Relaxed structures: Cmcm Pd3S(001) on R-3c Ni3C(10-14)

3 cells of Pd3S(001) on 2 of Ni3C(10-14), with [1-10] along [1-210]; the film is strained by +4.4% and −0.5% in the plane and −4.4% along its normal. The learned potential PET-MAD placed the film on the substrate, for up to three pairs of terminations. DFT then relaxed up to 6 Å on each side of the interface, with the rest of the substrate held and the rest of the film rigid, and the same atoms of each slab alone.

The interface (20 C, 60 Ni, 36 Pd and 12 S atoms), relaxed in r2SCAN+rVV10:
128
Lattice="4.548 0 0 0 13.5238 0 0 0 36" pbc="T T F"
C 2.329 1.636 6.578
C 2.219 5.019 6.578
C 2.329 8.398 6.578
C 2.219 11.781 6.578
Ni 2.936 3.353 6.713
Ni 1.607 6.735 6.714
Ni 2.936 10.115 6.713
Ni 1.607 13.497 6.714
Ni 3.823 0.936 7.363
Ni 0.729 4.316 7.364
Ni 3.823 7.698 7.363
Ni 0.729 11.078 7.364
Ni 1.504 2.004 8.184
Ni 3.047 5.387 8.181
Ni 1.504 8.766 8.184
Ni 3.047 12.149 8.181
C 0 1.304 9.033
C 0 4.684 9.032
C 0.001 8.066 9.033
C 0 11.446 9.032
Ni 3.759 2.994 9.063
Ni 0.788 6.374 9.066
Ni 3.759 9.756 9.063
Ni 0.788 13.136 9.066
Ni 3.016 0.603 9.836
Ni 1.534 3.985 9.835
Ni 3.016 7.365 9.836
Ni 1.534 10.747 9.835
Ni 0.742 1.667 10.707
Ni 3.806 5.046 10.707
Ni 0.742 8.429 10.707
Ni 3.806 11.808 10.707
C 2.274 0.966 11.505
Ni 3.067 2.656 11.505
C 2.274 4.347 11.505
Ni 1.481 6.037 11.505
C 2.274 7.728 11.505
Ni 3.067 9.418 11.505
C 2.274 11.109 11.505
Ni 1.481 12.799 11.505
Ni 3.808 0.272 12.313
Ni 0.741 3.653 12.313
Ni 3.808 7.034 12.313
Ni 0.741 10.415 12.313
Ni 1.519 1.315 13.186
Ni 3.017 4.69 13.181
Ni 1.533 8.091 13.171
Ni 3.004 11.471 13.187
Ni 3.764 9.065 13.95
C 4.526 0.611 13.998
Ni 3.756 2.305 13.963
C 0.005 3.991 13.995
Ni 0.784 5.682 13.965
C 0.01 7.378 13.981
C 4.528 10.761 13.99
Ni 0.764 12.448 13.979
Ni 3.008 6.681 14.74
Ni 1.546 3.313 14.794
Ni 1.537 10.083 14.761
Ni 2.975 13.452 14.799
Ni 0.793 7.754 15.623
Ni 0.723 0.963 15.663
Ni 3.788 4.349 15.654
Ni 3.77 11.088 15.665
Ni 3.035 1.948 16.367
Ni 1.484 5.353 16.399
C 2.342 7.02 16.441
Ni 3.111 8.72 16.387
C 2.244 0.255 16.526
C 2.258 3.654 16.529
C 2.206 10.369 16.471
Ni 1.427 12.069 16.471
Ni 3.831 6.349 17.218
Ni 0.741 2.975 17.266
Ni 0.734 9.719 17.306
Ni 3.746 13.031 17.255
Ni 1.493 7.527 17.989
Ni 1.318 0.53 18.072
Ni 3.158 4.065 18.083
Pd 3.076 10.574 18.261
Pd 3.579 1.551 18.8
Pd 0.884 5.224 18.913
Ni 0.653 11.771 18.856
Pd 3.859 8.099 19.217
Pd 1.23 2.78 19.832
Pd 2.901 12.67 19.891
S 1.767 7.253 20.073
Pd 1.49 9.496 20.247
S 3.518 3.212 20.365
Pd 3.207 5.469 20.407
Pd 0.53 0.328 20.783
S 1.121 11.643 20.894
Pd 3.81 10.5 21.581
Pd 2.736 1.565 21.799
Pd 0.921 5.989 21.761
Pd 0.912 8.494 23.165
Pd 1.706 11.188 23.211
S 1.625 0.144 23.287
Pd 0.32 2.189 23.323
S 0.154 4.538 23.346
Pd 3.252 6.677 23.268
S 3.181 9.022 23.27
Pd 2.47 3.986 23.352
Pd 3.917 12.984 23.376
Pd 2.542 1.55 24.809
Pd 1.026 6.058 24.809
Pd 4.058 10.566 24.809
Pd 0.286 0.864 26.326
S 3.446 3.036 26.298
Pd 1.123 3.587 26.305
Pd 3.318 5.372 26.326
S 1.93 7.544 26.298
Pd 4.155 8.095 26.305
Pd 1.802 9.88 26.326
S 0.414 12.052 26.298
Pd 2.639 12.603 26.305
Pd 2.563 1.598 27.837
Pd 1.047 6.106 27.837
Pd 4.079 10.614 27.837
Pd 2.554 4.154 29.083
Pd 1.038 8.662 29.083
Pd 4.07 13.169 29.083
Pd 0.322 2.404 29.153
Pd 3.354 6.912 29.153
Pd 1.838 11.42 29.153
S 1.716 0.202 29.466
S 0.2 4.71 29.466
S 3.232 9.217 29.466

The strained slab of Cmcm Pd3S(001) alone (36 Pd and 12 S atoms), relaxed in r2SCAN+rVV10:
48
Lattice="4.548 0 0 0 13.5238 0 0 0 24" pbc="T T F"
Pd 2.371 1.165 6.713
Pd 0.857 5.671 6.717
Pd 3.887 10.181 6.715
S 3.272 2.784 7.929
S 1.748 7.298 7.929
S 0.234 11.804 7.929
Pd 0.948 3.278 8.082
Pd 3.974 7.785 8.077
Pd 2.46 12.295 8.078
Pd 0.137 0.554 8.175
Pd 3.17 5.057 8.18
Pd 1.652 9.57 8.178
Pd 2.439 1.365 9.569
Pd 0.923 5.876 9.569
Pd 3.953 10.383 9.569
Pd 0.149 2.053 11.069
Pd 2.336 3.823 11.053
S 0.02 4.428 11.092
Pd 3.18 6.562 11.068
Pd 0.819 8.331 11.055
S 3.051 8.936 11.092
Pd 1.664 11.07 11.069
Pd 3.851 12.838 11.056
S 1.534 13.444 11.092
Pd 2.46 1.385 12.595
Pd 0.944 5.893 12.595
Pd 3.976 10.401 12.595
Pd 0.205 0.699 14.112
S 3.364 2.871 14.083
Pd 1.041 3.423 14.091
Pd 3.237 5.207 14.112
S 1.848 7.379 14.083
Pd 4.073 7.931 14.091
Pd 1.721 9.715 14.112
S 0.332 11.887 14.083
Pd 2.557 12.438 14.091
Pd 2.481 1.433 15.623
Pd 0.965 5.941 15.623
Pd 3.997 10.449 15.623
Pd 0.241 2.239 16.938
Pd 2.473 3.989 16.869
Pd 3.273 6.747 16.938
Pd 0.957 8.497 16.869
Pd 1.757 11.255 16.938
Pd 3.989 13.004 16.869
S 1.634 0.037 17.251
S 0.118 4.545 17.251
S 3.15 9.053 17.251

The interface (20 C, 60 Ni, 36 Pd and 12 S atoms), relaxed in r2SCAN+rVV10:
128
Lattice="4.548 0 0 0 13.5238 0 0 0 35.84" pbc="T T F"
Ni 1.585 2.009 6.559
Ni 2.967 5.391 6.559
Ni 1.585 8.771 6.559
Ni 2.967 12.153 6.559
C 0.004 1.337 7.035
C 4.545 4.717 7.038
C 0.004 8.098 7.035
C 4.545 11.479 7.038
Ni 3.804 3.026 7.168
Ni 0.745 6.407 7.166
Ni 3.804 9.788 7.168
Ni 0.745 13.169 7.166
Ni 3.052 0.65 7.887
Ni 1.5 4.032 7.886
Ni 3.052 7.412 7.887
Ni 1.5 10.793 7.886
Ni 0.706 1.657 8.812
Ni 3.844 5.037 8.813
Ni 0.706 8.419 8.812
Ni 3.844 11.799 8.813
C 2.271 0.989 9.569
Ni 3.044 2.677 9.592
C 2.278 4.371 9.569
Ni 1.502 6.058 9.59
C 2.271 7.751 9.569
Ni 3.044 9.439 9.592
C 2.278 11.132 9.569
Ni 1.502 12.82 9.59
Ni 3.798 0.284 10.385
Ni 0.751 3.665 10.386
Ni 3.798 7.046 10.385
Ni 0.751 10.427 10.386
Ni 1.534 1.338 11.248
Ni 3.014 4.719 11.248
Ni 1.534 8.1 11.248
Ni 3.014 11.481 11.248
C 0 0.644 12.056
Ni 3.755 2.334 12.056
C 0 4.025 12.056
Ni 0.793 5.715 12.056
C 0 7.406 12.056
Ni 3.755 9.096 12.056
C 0 10.787 12.056
Ni 0.793 12.477 12.056
Ni 1.531 3.325 12.853
Ni 3.016 6.71 12.858
Ni 1.542 10.095 12.856
Ni 3.01 13.476 12.858
Ni 0.72 1.004 13.731
Ni 3.801 4.391 13.724
Ni 0.76 7.771 13.717
Ni 3.829 11.153 13.729
C 2.251 0.316 14.536
Ni 3.044 2.001 14.529
C 2.262 3.687 14.533
Ni 1.488 5.384 14.493
C 2.284 7.062 14.547
Ni 3.074 8.751 14.521
C 2.309 10.453 14.535
Ni 1.503 12.136 14.504
Ni 0.719 2.991 15.32
Ni 3.828 6.412 15.349
Ni 0.766 9.747 15.294
Ni 3.779 13.15 15.339
Ni 1.485 0.686 16.192
Ni 3.045 4.084 16.174
Ni 1.483 7.452 16.211
Ni 3.053 10.804 16.211
Ni 0.805 5.035 16.853
Ni 3.786 8.418 16.936
Ni 0.81 11.828 16.889
Ni 3.712 1.689 17.006
C 0.011 3.362 17.044
C 0.105 10.099 16.967
C 4.482 13.486 17.017
C 0.028 6.712 17.149
Ni 2.945 6.196 17.724
Ni 1.522 2.757 17.799
Ni 1.556 9.386 17.859
Ni 3.017 12.819 17.916
Pd 0.837 0.507 18.743
Pd 3.576 4.007 18.754
Pd 3.899 10.51 18.75
Pd 0.723 6.255 19.164
Pd 3.039 8.007 19.61
S 0.8 8.545 19.85
Pd 3.259 1.529 19.906
S 2.298 12.845 20.037
Pd 1.215 3.444 20.369
Pd 1.892 10.601 20.473
Pd 4.32 12.263 20.734
Pd 2.858 5.757 21.006
S 3.489 3.572 21.062
Pd 1.31 0.727 21.636
Pd 4.208 9.521 21.662
Pd 0.467 4.448 22.939
S 1.875 6.44 23.049
Pd 1.963 8.829 23.136
Pd 2.61 2.654 23.199
Pd 4.169 7.098 23.169
S 3.392 10.999 23.213
Pd 1.162 11.594 23.183
Pd 3.525 13.413 23.197
S 0.288 1.929 23.289
Pd 1.284 0.494 24.681
Pd 2.8 5.002 24.681
Pd 4.316 9.51 24.681
Pd 3.577 1.181 26.198
Pd 1.381 2.965 26.178
S 3.705 3.516 26.17
Pd 0.545 5.689 26.198
Pd 2.897 7.473 26.178
S 0.673 8.024 26.17
Pd 2.061 10.197 26.198
Pd 4.413 11.981 26.178
S 2.189 12.532 26.17
Pd 1.306 0.447 27.71
Pd 2.822 4.955 27.71
Pd 4.338 9.463 27.71
Pd 2.813 2.399 28.955
Pd 0.581 4.149 29.025
Pd 4.329 6.907 28.955
Pd 2.097 8.657 29.025
Pd 1.297 11.415 28.955
Pd 3.613 13.165 29.025
S 0.458 1.843 29.338
S 1.974 6.351 29.338
S 3.49 10.859 29.338

The interface (20 C, 60 Ni, 36 Pd and 12 S atoms), relaxed in r2SCAN+rVV10:
128
Lattice="4.548 0 0 0 13.5238 0 0 0 38.4" pbc="T T F"
C 2.329 1.636 7.519
C 2.219 5.019 7.519
C 2.329 8.398 7.519
C 2.219 11.781 7.519
Ni 2.936 3.353 7.654
Ni 1.607 6.735 7.655
Ni 2.936 10.115 7.654
Ni 1.607 13.497 7.655
Ni 3.823 0.936 8.305
Ni 0.729 4.316 8.305
Ni 3.823 7.698 8.305
Ni 0.729 11.078 8.305
Ni 1.504 2.004 9.126
Ni 3.047 5.387 9.122
Ni 1.504 8.766 9.126
Ni 3.047 12.149 9.122
C 0 1.304 9.974
Ni 3.759 2.994 10.004
C 0 4.684 9.973
Ni 0.788 6.374 10.007
C 0.001 8.066 9.974
Ni 3.759 9.756 10.004
C 0 11.446 9.973
Ni 0.788 13.136 10.007
Ni 3.016 0.603 10.777
Ni 1.534 3.985 10.776
Ni 3.016 7.365 10.777
Ni 1.534 10.747 10.776
Ni 0.742 1.667 11.648
Ni 3.806 5.046 11.648
Ni 0.742 8.429 11.648
Ni 3.806 11.808 11.648
C 2.274 0.966 12.446
Ni 3.067 2.656 12.446
C 2.274 4.347 12.446
Ni 1.481 6.037 12.446
C 2.274 7.728 12.446
Ni 3.067 9.418 12.446
C 2.274 11.109 12.446
Ni 1.481 12.799 12.446
Ni 3.808 0.272 13.254
Ni 0.741 3.653 13.254
Ni 3.808 7.034 13.254
Ni 0.741 10.415 13.254
Ni 1.537 1.308 14.116
Ni 3.004 4.716 14.111
Ni 1.531 8.098 14.121
Ni 3.042 11.457 14.126
C 0.002 0.607 14.924
Ni 3.763 2.301 14.893
C 4.522 4.005 14.915
Ni 0.77 5.69 14.895
C 4.545 7.388 14.916
Ni 3.774 9.084 14.929
Ni 0.809 12.446 14.93
C 0.036 10.757 14.956
Ni 1.518 3.296 15.669
Ni 2.995 6.716 15.713
Ni 3.03 13.436 15.748
Ni 1.591 10.1 15.771
Ni 0.777 0.967 16.57
Ni 3.73 4.389 16.552
Ni 0.761 7.717 16.564
Ni 3.834 11.126 16.625
Ni 3.095 1.981 17.312
C 2.314 0.283 17.448
C 2.164 3.628 17.355
Ni 1.419 5.344 17.362
C 2.311 7.013 17.419
Ni 3.111 8.72 17.43
Ni 1.524 12.112 17.435
C 2.319 10.43 17.537
Ni 0.678 2.958 18.144
Ni 0.782 9.68 18.15
Ni 3.884 13.19 18.238
Ni 3.741 6.278 18.25
Ni 3.058 3.961 18.896
Ni 1.292 7.342 18.916
Ni 1.524 0.873 18.953
Ni 3.331 10.835 19.065
Pd 3.868 1.542 20.129
Pd 3.711 8.418 20.058
S 4.052 12.534 20.325
Pd 0.592 4.155 20.471
Pd 1.14 10.289 20.607
Pd 2.684 5.894 20.658
S 2.908 3.551 20.95
S 1.52 8.046 20.866
Pd 1.753 12.904 20.869
Pd 1.677 1.941 21.995
Pd 3.402 10.914 21.967
Pd 0.318 6.578 22.113
Pd 4.013 2.676 23.532
Pd 1.028 11.693 23.506
Pd 3.156 13.468 23.529
S 0.829 0.549 23.589
Pd 1.691 4.469 23.585
S 3.949 5.076 23.614
Pd 2.569 7.212 23.603
S 2.436 9.611 23.587
Pd 0.197 9.002 23.659
Pd 1.804 2.048 25.092
Pd 0.288 6.556 25.092
Pd 3.32 11.064 25.092
Pd 4.087 1.35 26.579
S 2.705 3.527 26.597
Pd 0.382 4.069 26.578
Pd 2.571 5.858 26.579
S 1.189 8.035 26.597
Pd 3.414 8.576 26.578
Pd 1.054 10.366 26.579
S 4.221 12.543 26.597
Pd 1.898 13.084 26.578
Pd 1.8 2.042 28.095
Pd 0.284 6.55 28.095
Pd 3.316 11.058 28.095
Pd 3.266 0.097 29.543
Pd 4.103 2.815 29.522
Pd 1.75 4.605 29.543
Pd 2.587 7.323 29.522
Pd 0.234 9.113 29.543
Pd 1.071 11.831 29.522
S 0.935 0.591 29.731
S 3.967 5.099 29.731
S 2.451 9.607 29.731
Pd 1.865 2.221 30.936
Pd 0.348 6.729 30.936
Pd 3.381 11.237 30.936

The strained slab of Cmcm Pd3S(001) alone (36 Pd and 12 S atoms), relaxed in r2SCAN+rVV10:
48
Lattice="4.548 0 0 0 13.5238 0 0 0 24" pbc="T T F"
S 2.594 3.307 6.681
S 1.087 7.807 6.68
S 4.108 12.324 6.68
Pd 3.983 1.098 7.089
Pd 0.227 3.887 7.145
Pd 2.468 5.608 7.085
Pd 3.265 8.393 7.145
Pd 0.956 10.104 7.096
Pd 1.741 12.901 7.147
Pd 1.756 1.941 8.362
Pd 0.241 6.447 8.363
Pd 3.276 10.957 8.36
Pd 4.041 2.658 9.838
Pd 2.527 7.165 9.839
Pd 1.011 11.673 9.838
Pd 3.211 13.452 9.85
S 0.899 0.526 9.944
Pd 1.692 4.436 9.852
S 3.928 5.035 9.945
Pd 0.179 8.944 9.85
S 2.415 9.543 9.944
Pd 1.818 2.029 11.412
Pd 0.302 6.537 11.412
Pd 3.334 11.045 11.412
Pd 4.1 1.331 12.899
S 2.719 3.508 12.917
Pd 0.396 4.049 12.897
Pd 2.584 5.839 12.899
S 1.203 8.016 12.917
Pd 3.428 8.557 12.897
Pd 1.068 10.347 12.899
S 4.235 12.524 12.917
Pd 1.912 13.065 12.897
Pd 1.814 2.023 14.415
Pd 0.298 6.531 14.415
Pd 3.33 11.039 14.415
Pd 4.117 2.796 15.842
Pd 2.601 7.304 15.842
Pd 1.085 11.812 15.842
Pd 3.28 0.078 15.863
Pd 1.764 4.586 15.863
Pd 0.248 9.094 15.863
S 0.949 0.572 16.051
S 3.981 5.08 16.051
S 2.465 9.587 16.051
Pd 1.878 2.202 17.256
Pd 0.362 6.71 17.256
Pd 3.394 11.218 17.256
